Relaxed surfaces of BaIn2BiSb (P2/m)

Miller indices refer to the conventional cell with roughly a = 8.9 Å, b = 4.7 Å, c = 8.9 Å, beta = 106.4°. A slab's termination, or an adsorbate's site, needn't be the most stable one. Unless it was free, the lattice is the bulk crystal's, which may come from another functional.

A (10-1) slab (4 Ba, 4 Bi, 8 In and 4 Sb atoms), relaxed in r2SCAN+rVV10 with the first 10 atoms held:
20
Lattice="4.6729 0 0 0 10.7994 0 0 0 28.1401" pbc="T T F"
In 0 1.142 11.573
Sb 2.336 2.726 12.293
Ba 0 5.4 12.338
Sb 2.336 8.073 12.382
In 0 9.657 13.103
In 2.336 1.737 15.037
Bi 0 0.067 15.817
Ba 2.336 8.225 15.906
Bi 0 5.583 15.996
In 2.336 3.913 16.775
Bi 0 5.035 8.691
In 2.336 6.695 8.683
Ba 2.336 2.572 8.824
Bi 0 10.793 8.817
In 2.336 9.264 9.693
In 0 6.992 18.76
Ba 0 0.147 19.312
Sb 2.336 8.477 19.398
Sb 2.336 2.761 19.485
In 0 4.391 19.703

A (111) slab (6 Ba, 6 Bi, 12 In and 6 Sb atoms), relaxed in r2SCAN+rVV10:
30
Lattice="9.9645 0 0 -0.0014 10.2326 0 0 0 24.3946" pbc="T T F"
Bi 3.104 8.556 8.543
Bi 8.154 3.554 8.598
Ba 0.64 6.035 8.646
In 4.406 5.972 8.568
In 5.734 9.845 8.615
Sb 3.059 3.478 8.65
Sb 8.226 8.573 8.672
Ba 0.601 0.979 8.847
In 5.624 2.3 9.322
In 7.02 6.107 9.361
In 2.251 3.732 11.438
In 3.39 7.763 11.465
Sb 5.887 6.36 12.106
Bi 5.857 1.371 12.216
Ba 8.371 3.83 12.197
Bi 0.921 6.289 12.179
Ba 8.371 8.946 12.197
Sb 0.891 1.3 12.289
In 3.387 10.129 12.93
In 4.527 3.928 12.956
In 9.723 1.553 15.034
In 1.154 5.36 15.073
Ba 6.177 6.681 15.547
Ba 6.138 1.625 15.748
Sb 3.719 4.182 15.744
Sb 8.515 9.319 15.722
In 2.372 1.688 15.826
Bi 8.589 4.106 15.796
In 1.043 8.047 15.78
Bi 3.673 9.336 15.851

A (110) slab (6 Ba, 6 Bi, 12 In and 6 Sb atoms), relaxed in r2SCAN+rVV10:
30
Lattice="8.8009 0 0 -2.4827 9.9269 0 0 0 27.7177" pbc="T T F"
In 6.237 9.891 8.098
Bi 6.268 2.262 8.551
Sb 4.697 7.008 8.708
In 6.693 5.053 9.3
Ba 2.014 9.087 9.548
Ba 3.131 3.928 9.761
Sb 1.605 0.808 10.704
Bi 0.284 5.909 10.76
In 7.62 1.558 11.104
In 4.997 7.304 11.546
In -1.229 8.202 12.011
In 7.568 3.931 12.582
Bi 3.457 9.57 12.662
Sb 4.712 4.697 12.818
Ba 3.159 1.664 13.859
Ba 1.918 6.627 13.859
Sb -0.876 8.558 14.9
Bi 0.379 3.685 15.056
In 5.069 9.324 15.135
In 5.064 5.053 15.707
In -1.162 5.95 16.172
In 7.5 1.77 16.614
Sb 4.713 2.52 17.014
Bi 3.551 7.345 16.958
Ba 0.704 9.327 17.957
Ba 1.822 4.168 18.17
In 5.944 8.202 18.418
Sb -0.861 6.246 19.01
Bi 0.05 1.065 19.167
In 6.399 3.364 19.62

A (20-1) slab (6 Ba, 6 Bi, 12 In and 6 Sb atoms), relaxed in r2SCAN+rVV10:
30
Lattice="4.6729 0 0 0 17.4727 0 0 0 28.571" pbc="T T F"
In 0 0.288 7.981
Bi 0 11.266 8.598
Sb 2.336 2.202 8.691
In 2.336 9.677 9.375
Ba 2.336 14.058 9.675
Ba 0 4.31 10.02
Sb 2.336 7.211 10.784
In 2.336 0.491 10.943
Bi 0 16.14 11.072
In 0 11.213 11.643
In 0 8.447 12.109
Sb 2.336 12.389 12.872
In 2.336 1.653 13.48
Bi 0 3.548 13.53
Ba 2.336 6.05 14.285
Ba 0 14.786 14.285
Bi 0 8.551 15.041
In 2.336 10.446 15.091
Sb 2.336 17.183 15.699
In 0 3.653 16.462
In 0 0.886 16.928
Bi 0 13.432 17.499
In 2.336 11.609 17.628
Sb 2.336 4.888 17.787
Ba 0 7.789 18.551
Ba 2.336 15.514 18.896
In 2.336 2.422 19.196
Sb 2.336 9.897 19.88
Bi 0 0.833 19.973
In 0 11.812 20.59
